Relaxed structures from a DFT study of HNMe2 adsorbed on bare TiN(100)

They can include metastable forms and reference structures, such as a clean host or a free molecule. Learned potentials proposed many of the starting structures, and made any amorphous part.

A slab (C2H7N53Ti52), relaxed in r2SCAN+rVV10 with the first 52 atoms held:
114
Lattice="10.77 0 0 0 10.77 0 0 0 27" pbc="T T F"
N 0 0 5
Ti 2.071 0.414 5
N 4.142 0.828 5
Ti 6.213 1.243 5
N 8.285 1.657 5
Ti 10.356 2.071 5
N 1.657 2.485 5
Ti 3.728 2.9 5
N 5.799 3.314 5
Ti 7.87 3.728 5
N 9.941 4.142 5
Ti 1.243 4.557 5
N 3.314 4.971 5
Ti 5.385 5.385 5
N 7.456 5.799 5
Ti 9.527 6.213 5
N 0.828 6.628 5
Ti 2.9 7.042 5
N 4.971 7.456 5
Ti 7.042 7.87 5
N 9.113 8.285 5
Ti 0.414 8.699 5
N 2.485 9.113 5
Ti 4.557 9.527 5
N 6.628 9.941 5
Ti 8.699 10.356 5
Ti 0 0 7.112
N 2.071 0.414 7.112
Ti 4.142 0.828 7.112
N 6.213 1.243 7.112
Ti 8.285 1.657 7.112
N 10.356 2.071 7.112
Ti 1.657 2.485 7.112
N 3.728 2.9 7.112
Ti 5.799 3.314 7.112
N 7.87 3.728 7.112
Ti 9.941 4.142 7.112
N 1.243 4.557 7.112
Ti 3.314 4.971 7.112
N 5.385 5.385 7.112
Ti 7.456 5.799 7.112
N 9.527 6.213 7.112
Ti 0.828 6.628 7.112
N 2.9 7.042 7.112
Ti 4.971 7.456 7.112
N 7.042 7.87 7.112
Ti 9.113 8.285 7.112
N 0.414 8.699 7.112
Ti 2.485 9.113 7.112
N 4.557 9.527 7.112
Ti 6.628 9.941 7.112
N 8.699 10.356 7.112
Ti 2.07 0.414 9.221
N 4.142 0.828 9.237
Ti 6.213 1.244 9.219
N 8.285 1.654 9.239
Ti 10.356 2.068 9.219
N 1.656 2.485 9.238
Ti 3.727 2.9 9.22
N 5.8 3.314 9.238
Ti 7.87 3.732 9.218
N 9.941 4.145 9.239
Ti 1.243 4.555 9.22
N 3.313 4.972 9.238
Ti 5.383 5.386 9.221
N 7.456 5.801 9.238
Ti 9.525 6.231 9.229
N 0.828 6.628 9.239
Ti 2.897 7.042 9.217
N 4.974 7.457 9.241
Ti 7.059 7.874 9.233
N 9.113 8.284 9.243
Ti 0.397 8.696 9.231
N 2.482 9.112 9.239
Ti 4.558 9.527 9.217
N 6.629 9.942 9.238
Ti 8.702 10.338 9.231
N 0 10.769 9.236
Ti 0.004 0.004 11.225
Ti 4.139 0.828 11.228
Ti 8.283 1.663 11.226
Ti 1.655 2.487 11.228
Ti 5.799 3.312 11.228
Ti 9.941 4.139 11.225
Ti 3.315 4.971 11.229
Ti 7.452 5.795 11.224
Ti 0.834 6.624 11.226
Ti 4.966 7.457 11.229
Ti 2.488 9.113 11.226
Ti 6.618 9.948 11.223
Ti 9.123 8.282 11.329
N 2.072 0.415 11.385
N 6.211 1.245 11.383
N 10.356 2.071 11.387
N 3.727 2.9 11.384
N 7.869 3.729 11.387
N 1.243 4.555 11.385
N 5.383 5.384 11.384
N 9.532 6.203 11.37
N 2.901 7.041 11.385
N 7.031 7.868 11.392
N 0.426 8.7 11.382
N 4.555 9.529 11.384
N 8.692 10.366 11.377
N 9.018 8.36 13.664
H 8.042 8.64 13.728
H 9.617 10.362 13.841
H 8.463 6.354 13.965
H 0.124 9.16 14.134
H 10.172 6.698 14.214
C 9.841 9.397 14.298
C 9.163 7.084 14.371
H 8.989 7.194 15.449
H 9.656 9.461 15.378

A slab (C2H7N53Ti52), relaxed in r2SCAN+rVV10 with the first 52 atoms held:
114
Lattice="10.77 0 0 0 10.77 0 0 0 27" pbc="T T F"
N 0 0 5
Ti 2.071 0.414 5
N 4.142 0.828 5
Ti 6.213 1.243 5
N 8.285 1.657 5
Ti 10.356 2.071 5
N 1.657 2.485 5
Ti 3.728 2.9 5
N 5.799 3.314 5
Ti 7.87 3.728 5
N 9.941 4.142 5
Ti 1.243 4.557 5
N 3.314 4.971 5
Ti 5.385 5.385 5
N 7.456 5.799 5
Ti 9.527 6.213 5
N 0.828 6.628 5
Ti 2.9 7.042 5
N 4.971 7.456 5
Ti 7.042 7.87 5
N 9.113 8.285 5
Ti 0.414 8.699 5
N 2.485 9.113 5
Ti 4.557 9.527 5
N 6.628 9.941 5
Ti 8.699 10.356 5
Ti 0 0 7.112
N 2.071 0.414 7.112
Ti 4.142 0.828 7.112
N 6.213 1.243 7.112
Ti 8.285 1.657 7.112
N 10.356 2.071 7.112
Ti 1.657 2.485 7.112
N 3.728 2.9 7.112
Ti 5.799 3.314 7.112
N 7.87 3.728 7.112
Ti 9.941 4.142 7.112
N 1.243 4.557 7.112
Ti 3.314 4.971 7.112
N 5.385 5.385 7.112
Ti 7.456 5.799 7.112
N 9.527 6.213 7.112
Ti 0.828 6.628 7.112
N 2.9 7.042 7.112
Ti 4.971 7.456 7.112
N 7.042 7.87 7.112
Ti 9.113 8.285 7.112
N 0.414 8.699 7.112
Ti 2.485 9.113 7.112
N 4.557 9.527 7.112
Ti 6.628 9.941 7.112
N 8.699 10.356 7.112
Ti 2.072 0.414 9.221
N 4.143 0.828 9.238
Ti 6.213 1.244 9.22
N 8.285 1.654 9.239
Ti 10.356 2.068 9.218
N 1.656 2.485 9.238
Ti 3.729 2.899 9.22
N 5.8 3.314 9.238
Ti 7.87 3.732 9.22
N 9.941 4.145 9.24
Ti 1.242 4.555 9.22
N 3.314 4.971 9.237
Ti 5.386 5.385 9.221
N 7.457 5.801 9.236
Ti 9.524 6.231 9.231
N 0.827 6.628 9.238
Ti 2.898 7.042 9.217
N 4.974 7.457 9.239
Ti 7.059 7.873 9.231
N 9.113 8.285 9.243
Ti 0.397 8.696 9.233
N 2.482 9.112 9.241
Ti 4.558 9.528 9.217
N 6.628 9.942 9.239
Ti 8.701 10.338 9.23
N 0 10.768 9.237
Ti 0.003 0.005 11.224
Ti 4.141 0.828 11.229
Ti 8.285 1.66 11.225
Ti 1.657 2.487 11.228
Ti 5.801 3.312 11.229
Ti 9.943 4.137 11.227
Ti 3.317 4.971 11.228
Ti 7.453 5.796 11.225
Ti 0.838 6.621 11.223
Ti 4.967 7.456 11.225
Ti 2.49 9.113 11.229
Ti 6.621 9.946 11.226
Ti 9.104 8.289 11.328
N 2.073 0.415 11.384
N 6.212 1.244 11.385
N 10.356 2.071 11.387
N 3.729 2.899 11.384
N 7.87 3.728 11.387
N 1.245 4.555 11.383
N 5.384 5.385 11.385
N 9.533 6.203 11.381
N 2.901 7.04 11.384
N 7.03 7.869 11.378
N 0.425 8.701 11.39
N 4.555 9.528 11.386
N 8.694 10.367 11.371
H 10.145 7.801 13.719
N 9.213 8.206 13.66
H 8.38 6.293 13.858
H 10.039 10.116 13.957
H 7.252 7.639 14.125
H 8.296 10.014 14.195
C 8.268 7.285 14.301
C 9.24 9.493 14.362
H 8.442 7.209 15.381
H 9.395 9.367 15.44

A slab (C2H7N53Ti52), relaxed in r2SCAN+rVV10 with the first 52 atoms held:
114
Lattice="10.77 0 0 0 10.77 0 0 0 27" pbc="T T F"
N 0 0 5
Ti 2.071 0.414 5
N 4.142 0.828 5
Ti 6.213 1.243 5
N 8.285 1.657 5
Ti 10.356 2.071 5
N 1.657 2.485 5
Ti 3.728 2.9 5
N 5.799 3.314 5
Ti 7.87 3.728 5
N 9.941 4.142 5
Ti 1.243 4.557 5
N 3.314 4.971 5
Ti 5.385 5.385 5
N 7.456 5.799 5
Ti 9.527 6.213 5
N 0.828 6.628 5
Ti 2.9 7.042 5
N 4.971 7.456 5
Ti 7.042 7.87 5
N 9.113 8.285 5
Ti 0.414 8.699 5
N 2.485 9.113 5
Ti 4.557 9.527 5
N 6.628 9.941 5
Ti 8.699 10.356 5
Ti 0 0 7.112
N 2.071 0.414 7.112
Ti 4.142 0.828 7.112
N 6.213 1.243 7.112
Ti 8.285 1.657 7.112
N 10.356 2.071 7.112
Ti 1.657 2.485 7.112
N 3.728 2.9 7.112
Ti 5.799 3.314 7.112
N 7.87 3.728 7.112
Ti 9.941 4.142 7.112
N 1.243 4.557 7.112
Ti 3.314 4.971 7.112
N 5.385 5.385 7.112
Ti 7.456 5.799 7.112
N 9.527 6.213 7.112
Ti 0.828 6.628 7.112
N 2.9 7.042 7.112
Ti 4.971 7.456 7.112
N 7.042 7.87 7.112
Ti 9.113 8.285 7.112
N 0.414 8.699 7.112
Ti 2.485 9.113 7.112
N 4.557 9.527 7.112
Ti 6.628 9.941 7.112
N 8.699 10.356 7.112
Ti 2.071 0.415 9.22
N 4.143 0.828 9.237
Ti 6.214 1.245 9.22
N 8.286 1.654 9.242
Ti 10.355 2.069 9.218
N 1.656 2.486 9.238
Ti 3.728 2.9 9.22
N 5.8 3.314 9.238
Ti 7.87 3.731 9.22
N 9.941 4.146 9.24
Ti 1.243 4.556 9.221
N 3.314 4.971 9.238
Ti 5.384 5.385 9.221
N 7.456 5.8 9.236
Ti 9.524 6.231 9.232
N 0.827 6.628 9.237
Ti 2.896 7.041 9.217
N 4.974 7.457 9.238
Ti 7.06 7.873 9.23
N 9.113 8.284 9.244
Ti 0.396 8.696 9.23
N 2.482 9.113 9.237
Ti 4.56 9.528 9.217
N 6.63 9.942 9.239
Ti 8.702 10.338 9.234
N -0.001 10.768 9.239
Ti 0.002 0.006 11.226
Ti 4.14 0.828 11.228
Ti 8.285 1.662 11.23
Ti 1.657 2.487 11.228
Ti 5.799 3.312 11.229
Ti 9.942 4.14 11.227
Ti 3.316 4.972 11.229
Ti 7.452 5.793 11.225
Ti 0.836 6.625 11.225
Ti 4.965 7.457 11.223
Ti 2.49 9.114 11.222
Ti 6.622 9.948 11.226
Ti 9.116 8.271 11.33
N 2.072 0.415 11.385
N 6.211 1.244 11.383
N 10.357 2.072 11.385
N 3.728 2.9 11.384
N 7.869 3.727 11.388
N 1.245 4.555 11.384
N 5.383 5.385 11.386
N 9.531 6.201 11.384
N 2.9 7.042 11.386
N 7.03 7.869 11.369
N 0.425 8.702 11.367
N 4.556 9.529 11.385
N 8.696 10.366 11.397
N 9.096 8.265 13.678
H 8.804 9.23 13.82
H 7.116 7.595 13.882
H 0.346 8.794 13.927
H 8.363 6.345 14.05
H 10.761 7.07 14.094
C 8.101 7.379 14.292
C 10.401 8.077 14.324
H 8.082 7.481 15.384
H 10.333 8.175 15.414

A slab (C2H7N53Ti52), relaxed in r2SCAN+rVV10 with the first 52 atoms held:
114
Lattice="10.77 0 0 0 10.77 0 0 0 27" pbc="T T F"
N 0 0 5
Ti 2.071 0.414 5
N 4.142 0.828 5
Ti 6.213 1.243 5
N 8.285 1.657 5
Ti 10.356 2.071 5
N 1.657 2.485 5
Ti 3.728 2.9 5
N 5.799 3.314 5
Ti 7.87 3.728 5
N 9.941 4.142 5
Ti 1.243 4.557 5
N 3.314 4.971 5
Ti 5.385 5.385 5
N 7.456 5.799 5
Ti 9.527 6.213 5
N 0.828 6.628 5
Ti 2.9 7.042 5
N 4.971 7.456 5
Ti 7.042 7.87 5
N 9.113 8.285 5
Ti 0.414 8.699 5
N 2.485 9.113 5
Ti 4.557 9.527 5
N 6.628 9.941 5
Ti 8.699 10.356 5
Ti 0 0 7.112
N 2.071 0.414 7.112
Ti 4.142 0.828 7.112
N 6.213 1.243 7.112
Ti 8.285 1.657 7.112
N 10.356 2.071 7.112
Ti 1.657 2.485 7.112
N 3.728 2.9 7.112
Ti 5.799 3.314 7.112
N 7.87 3.728 7.112
Ti 9.941 4.142 7.112
N 1.243 4.557 7.112
Ti 3.314 4.971 7.112
N 5.385 5.385 7.112
Ti 7.456 5.799 7.112
N 9.527 6.213 7.112
Ti 0.828 6.628 7.112
N 2.9 7.042 7.112
Ti 4.971 7.456 7.112
N 7.042 7.87 7.112
Ti 9.113 8.285 7.112
N 0.414 8.699 7.112
Ti 2.485 9.113 7.112
N 4.557 9.527 7.112
Ti 6.628 9.941 7.112
N 8.699 10.356 7.112
Ti 2.073 0.414 9.22
N 4.143 0.828 9.238
Ti 6.214 1.243 9.221
N 8.286 1.653 9.241
Ti 10.356 2.069 9.217
N 1.657 2.486 9.237
Ti 3.729 2.9 9.22
N 5.8 3.314 9.238
Ti 7.87 3.73 9.217
N 9.94 4.146 9.238
Ti 1.243 4.557 9.221
N 3.313 4.972 9.238
Ti 5.383 5.385 9.22
N 7.456 5.8 9.239
Ti 9.524 6.231 9.23
N 0.827 6.628 9.236
Ti 2.896 7.042 9.219
N 4.974 7.457 9.239
Ti 7.059 7.873 9.231
N 9.113 8.284 9.242
Ti 0.397 8.696 9.232
N 2.482 9.112 9.241
Ti 4.56 9.527 9.218
N 6.629 9.941 9.236
Ti 8.701 10.338 9.232
N 0 10.769 9.238
Ti 0.008 0.011 11.222
Ti 4.14 0.828 11.228
Ti 8.285 1.661 11.228
Ti 1.657 2.489 11.228
Ti 5.8 3.312 11.229
Ti 9.942 4.139 11.225
Ti 3.315 4.972 11.228
Ti 7.452 5.792 11.226
Ti 0.831 6.625 11.224
Ti 4.968 7.456 11.225
Ti 2.49 9.113 11.229
Ti 6.622 9.943 11.224
Ti 9.107 8.278 11.326
N 2.073 0.417 11.383
N 6.213 1.244 11.385
N 10.358 2.072 11.384
N 3.728 2.9 11.384
N 7.869 3.727 11.386
N 1.243 4.556 11.385
N 5.383 5.383 11.385
N 9.528 6.202 11.374
N 2.9 7.041 11.386
N 7.031 7.866 11.376
N 0.425 8.703 11.386
N 4.556 9.528 11.387
N 8.698 10.367 11.384
N 9.193 8.41 13.656
H 9.79 9.231 13.702
H 0.113 7.194 13.915
H 7.512 9.642 13.89
H 9.332 6.384 14.177
H 7.22 7.917 14.163
C 9.883 7.311 14.338
C 7.927 8.73 14.325
H 9.976 7.494 15.415
H 8.062 8.884 15.402

A slab (C2H7N53Ti52), relaxed in r2SCAN+rVV10 with the first 52 atoms held:
114
Lattice="10.77 0 0 0 10.77 0 0 0 27" pbc="T T F"
N 0 0 5
Ti 2.071 0.414 5
N 4.142 0.828 5
Ti 6.213 1.243 5
N 8.285 1.657 5
Ti 10.356 2.071 5
N 1.657 2.485 5
Ti 3.728 2.9 5
N 5.799 3.314 5
Ti 7.87 3.728 5
N 9.941 4.142 5
Ti 1.243 4.557 5
N 3.314 4.971 5
Ti 5.385 5.385 5
N 7.456 5.799 5
Ti 9.527 6.213 5
N 0.828 6.628 5
Ti 2.9 7.042 5
N 4.971 7.456 5
Ti 7.042 7.87 5
N 9.113 8.285 5
Ti 0.414 8.699 5
N 2.485 9.113 5
Ti 4.557 9.527 5
N 6.628 9.941 5
Ti 8.699 10.356 5
Ti 0 0 7.112
N 2.071 0.414 7.112
Ti 4.142 0.828 7.112
N 6.213 1.243 7.112
Ti 8.285 1.657 7.112
N 10.356 2.071 7.112
Ti 1.657 2.485 7.112
N 3.728 2.9 7.112
Ti 5.799 3.314 7.112
N 7.87 3.728 7.112
Ti 9.941 4.142 7.112
N 1.243 4.557 7.112
Ti 3.314 4.971 7.112
N 5.385 5.385 7.112
Ti 7.456 5.799 7.112
N 9.527 6.213 7.112
Ti 0.828 6.628 7.112
N 2.9 7.042 7.112
Ti 4.971 7.456 7.112
N 7.042 7.87 7.112
Ti 9.113 8.285 7.112
N 0.414 8.699 7.112
Ti 2.485 9.113 7.112
N 4.557 9.527 7.112
Ti 6.628 9.941 7.112
N 8.699 10.356 7.112
N 0 0.001 9.238
Ti 2.071 0.418 9.225
N 4.142 0.829 9.239
Ti 6.212 1.243 9.22
N 8.285 1.657 9.238
Ti 10.358 2.074 9.229
N 1.656 2.485 9.237
Ti 3.723 2.899 9.224
N 5.799 3.314 9.24
Ti 7.875 3.729 9.224
N 9.942 4.142 9.237
Ti 1.239 4.552 9.227
N 3.313 4.97 9.239
Ti 5.386 5.385 9.22
N 7.457 5.799 9.239
Ti 9.528 6.21 9.225
N 0.829 6.627 9.239
Ti 2.9 7.041 9.22
N 4.971 7.456 9.239
Ti 7.042 7.87 9.221
N 9.113 8.284 9.239
Ti 0.414 8.699 9.219
N 2.485 9.114 9.239
Ti 4.556 9.527 9.221
N 6.628 9.942 9.239
Ti 8.698 10.356 9.221
Ti 4.144 0.828 11.23
Ti 8.277 1.656 11.226
Ti 1.662 2.485 11.243
Ti 5.798 3.314 11.23
Ti 9.94 4.147 11.243
Ti 3.316 4.973 11.229
Ti 7.455 5.799 11.231
Ti 0.83 6.631 11.229
Ti 4.97 7.456 11.23
Ti 9.113 8.284 11.23
Ti 2.486 9.113 11.23
Ti 6.629 9.941 11.23
Ti 0 10.762 11.226
N 2.071 0.411 11.384
N 6.213 1.242 11.382
N 10.354 2.069 11.384
N 3.731 2.9 11.383
N 7.867 3.727 11.384
N 1.247 4.563 11.37
N 5.385 5.386 11.383
N 9.527 6.216 11.383
N 2.901 7.043 11.383
N 7.042 7.87 11.382
N 0.414 8.699 11.382
N 4.557 9.527 11.383
N 8.698 10.355 11.384
H 1.622 2.954 13.628
H 10.383 4.282 13.626
H 10.2 1.823 13.749
H 1.605 1.339 14.405
H 8.902 3.636 14.399
N 10.546 2.348 14.548
C 1.221 2.357 14.48
C 9.988 3.68 14.478
H 1.637 2.819 15.379
H 10.248 4.246 15.377

A slab (C2H7N53Ti52), relaxed in rev-vdW-DF2 with the first 52 atoms held:
114
Lattice="10.7851 0 0 0 10.7851 0 0 0 27.0378" pbc="T T F"
N 0 0 5.007
Ti 2.074 0.415 5.007
N 4.148 0.829 5.007
Ti 6.222 1.245 5.007
N 8.297 1.659 5.007
Ti 10.37 2.074 5.007
N 1.659 2.489 5.007
Ti 3.733 2.904 5.007
N 5.807 3.319 5.007
Ti 7.881 3.733 5.007
N 9.955 4.148 5.007
Ti 1.245 4.563 5.007
N 3.319 4.978 5.007
Ti 5.393 5.393 5.007
N 7.466 5.807 5.007
Ti 9.54 6.222 5.007
N 0.829 6.637 5.007
Ti 2.904 7.052 5.007
N 4.978 7.466 5.007
Ti 7.052 7.881 5.007
N 9.126 8.297 5.007
Ti 0.415 8.711 5.007
N 2.489 9.126 5.007
Ti 4.563 9.54 5.007
N 6.637 9.955 5.007
Ti 8.711 10.37 5.007
Ti 0 0 7.122
N 2.074 0.415 7.122
Ti 4.148 0.829 7.122
N 6.222 1.245 7.122
Ti 8.297 1.659 7.122
N 10.37 2.074 7.122
Ti 1.659 2.489 7.122
N 3.733 2.904 7.122
Ti 5.807 3.319 7.122
N 7.881 3.733 7.122
Ti 9.955 4.148 7.122
N 1.245 4.563 7.122
Ti 3.319 4.978 7.122
N 5.393 5.393 7.122
Ti 7.466 5.807 7.122
N 9.54 6.222 7.122
Ti 0.829 6.637 7.122
N 2.904 7.052 7.122
Ti 4.978 7.466 7.122
N 7.052 7.881 7.122
Ti 9.126 8.297 7.122
N 0.415 8.711 7.122
Ti 2.489 9.126 7.122
N 4.563 9.54 7.122
Ti 6.637 9.955 7.122
N 8.711 10.37 7.122
Ti 2.074 0.415 9.23
Ti 6.222 1.246 9.229
Ti 10.37 2.071 9.228
Ti 3.733 2.904 9.229
Ti 7.881 3.736 9.227
Ti 1.245 4.561 9.229
Ti 5.391 5.393 9.23
N 7.467 5.809 9.25
Ti 9.538 6.24 9.24
Ti 2.902 7.051 9.226
Ti 7.069 7.885 9.243
Ti 0.397 8.708 9.24
Ti 4.564 9.541 9.226
Ti 8.714 10.352 9.241
N 0 10.784 9.248
N 4.148 0.829 9.251
N 8.297 1.656 9.254
N 1.658 2.488 9.251
N 5.808 3.319 9.251
N 9.955 4.151 9.252
N 3.318 4.979 9.252
N 0.829 6.637 9.252
N 4.981 7.468 9.255
N 9.126 8.296 9.254
N 2.486 9.125 9.252
N 6.638 9.956 9.251
Ti 0.004 0.004 11.238
Ti 4.145 0.83 11.243
Ti 8.295 1.664 11.242
Ti 1.658 2.491 11.243
Ti 5.807 3.317 11.243
Ti 9.955 4.145 11.24
Ti 3.32 4.978 11.244
Ti 7.463 5.803 11.238
Ti 0.837 6.632 11.241
Ti 4.974 7.467 11.244
Ti 2.492 9.126 11.24
Ti 6.626 9.963 11.238
Ti 9.134 8.293 11.339
N 2.074 0.415 11.399
N 6.22 1.247 11.397
N 10.371 2.074 11.4
N 3.733 2.904 11.398
N 7.881 3.734 11.401
N 1.246 4.562 11.399
N 5.391 5.392 11.398
N 9.545 6.211 11.388
N 2.905 7.051 11.399
N 7.042 7.88 11.404
N 0.426 8.712 11.393
N 4.562 9.543 11.398
N 8.706 10.38 11.395
N 9.013 8.388 13.685
H 8.08 8.815 13.73
H 9.881 10.299 13.878
H 8.136 6.49 13.981
H 9.895 6.554 14.231
H 0.206 8.926 14.168
C 9.971 9.301 14.331
C 8.954 7.099 14.391
H 9.787 9.389 15.417
H 8.793 7.232 15.476

A slab (C2H7N53Ti52), relaxed in vdW-DF2 with the first 52 atoms held:
114
Lattice="11.0371 0 0 0 11.0371 0 0 0 27.6696" pbc="T T F"
N 0 0 5.124
Ti 2.122 0.424 5.124
N 4.245 0.849 5.124
Ti 6.367 1.274 5.124
N 8.491 1.698 5.124
Ti 10.613 2.122 5.124
N 1.698 2.547 5.124
Ti 3.821 2.972 5.124
N 5.943 3.396 5.124
Ti 8.065 3.821 5.124
N 10.188 4.245 5.124
Ti 1.274 4.67 5.124
N 3.396 5.094 5.124
Ti 5.519 5.519 5.124
N 7.641 5.943 5.124
Ti 9.763 6.367 5.124
N 0.849 6.792 5.124
Ti 2.972 7.217 5.124
N 5.094 7.641 5.124
Ti 7.217 8.065 5.124
N 9.339 8.491 5.124
Ti 0.424 8.915 5.124
N 2.547 9.339 5.124
Ti 4.67 9.763 5.124
N 6.792 10.188 5.124
Ti 8.915 10.613 5.124
Ti 0 0 7.288
N 2.122 0.424 7.288
Ti 4.245 0.849 7.288
N 6.367 1.274 7.288
Ti 8.491 1.698 7.288
N 10.613 2.122 7.288
Ti 1.698 2.547 7.288
N 3.821 2.972 7.288
Ti 5.943 3.396 7.288
N 8.065 3.821 7.288
Ti 10.188 4.245 7.288
N 1.274 4.67 7.288
Ti 3.396 5.094 7.288
N 5.519 5.519 7.288
Ti 7.641 5.943 7.288
N 9.763 6.367 7.288
Ti 0.849 6.792 7.288
N 2.972 7.217 7.288
Ti 5.094 7.641 7.288
N 7.217 8.065 7.288
Ti 9.339 8.491 7.288
N 0.424 8.915 7.288
Ti 2.547 9.339 7.288
N 4.67 9.763 7.288
Ti 6.792 10.188 7.288
N 8.915 10.613 7.288
Ti 2.123 0.424 9.447
Ti 6.368 1.275 9.446
Ti 10.612 2.119 9.445
Ti 3.82 2.972 9.447
Ti 8.066 3.825 9.444
Ti 1.274 4.668 9.446
Ti 5.517 5.519 9.447
Ti 2.969 7.216 9.443
Ti 4.672 9.763 9.443
N 4.245 0.848 9.478
N 8.491 1.695 9.481
N 1.697 2.547 9.477
N 5.944 3.396 9.478
N 10.187 4.248 9.479
N 3.396 5.095 9.478
N 7.641 5.945 9.476
Ti 9.76 6.392 9.463
N 0.848 6.792 9.48
N 5.098 7.643 9.483
Ti 7.24 8.07 9.465
N 9.339 8.49 9.482
Ti 0.401 8.911 9.463
N 2.544 9.338 9.48
N 6.793 10.188 9.479
Ti 8.918 10.588 9.464
N 0 11.036 9.475
Ti 0.007 0.009 11.506
Ti 4.239 0.849 11.513
Ti 8.49 1.703 11.512
Ti 1.697 2.552 11.513
Ti 5.943 3.391 11.513
Ti 10.187 4.242 11.509
Ti 3.4 5.095 11.514
Ti 7.634 5.934 11.507
Ti 0.86 6.785 11.511
Ti 5.09 7.643 11.514
Ti 2.55 9.338 11.511
Ti 6.778 10.198 11.509
N 9.768 6.355 11.646
Ti 9.348 8.485 11.627
N 2.123 0.426 11.653
N 6.364 1.275 11.652
N 10.614 2.123 11.655
N 3.82 2.972 11.652
N 8.064 3.82 11.655
N 1.275 4.668 11.654
N 5.517 5.517 11.652
N 2.973 7.215 11.655
N 7.204 8.062 11.66
N 0.437 8.917 11.654
N 4.668 9.766 11.653
N 8.91 10.625 11.653
N 9.213 8.56 14.046
H 8.264 8.933 14.108
H 8.448 6.604 14.342
H 9.993 10.514 14.266
H 10.188 6.766 14.606
H 0.123 9.207 14.555
C 10.131 9.529 14.713
C 9.222 7.249 14.757
H 9.046 7.373 15.833
H 9.936 9.596 15.79
